Relaxed crystal structures

Mn2RhIr (Cmmm), relaxed in r2SCAN:
{"group": "Cmmm", "cell": {"a": 5.494, "b": 7.196, "c": 2.745}, "sites": [["Mn", "4e", 0.25, 0.25, 0], ["Rh", "2c", 0.5, 0, 0.5], ["Ir", "2d", 0, 0, 0.5]]}

Mn2IrPt (P4/mmm), relaxed in r2SCAN:
{"group": "P4/mmm", "cell": {"a": 3.941, "c": 3.644}, "sites": [["Mn", "2e", 0, 0.5, 0.5], ["Ir", "1a", 0, 0, 0], ["Pt", "1c", 0.5, 0.5, 0]]}

MnRuIrSi (F-43m), relaxed in r2SCAN:
{"group": "F-43m", "cell": {"a": 5.933}, "sites": [["Si", "4a", 0, 0, 0], ["Mn", "4b", 0.5, 0.5, 0.5], ["Ru", "4c", 0.25, 0.25, 0.25], ["Ir", "4d", 0.75, 0.75, 0.75]]}

Mn2Ir3B2 (Cmmm), relaxed in r2SCAN:
{"group": "Cmmm", "cell": {"a": 2.892, "b": 20.909, "c": 2.791}, "sites": [["Ir", "2a", 0, 0, 0], ["Ir", "4i", 0, 0.1801, 0], ["Mn", "4j", 0, 0.4169, 0.5], ["B", "4j", 0, 0.2763, 0.5]]}

Mn2RhIr (P4/mmm), relaxed in r2SCAN:
{"group": "P4/mmm", "cell": {"a": 2.748, "c": 7.186}, "sites": [["Ir", "1a", 0, 0, 0], ["Rh", "1b", 0, 0, 0.5], ["Mn", "2h", 0.5, 0.5, 0.2506]]}
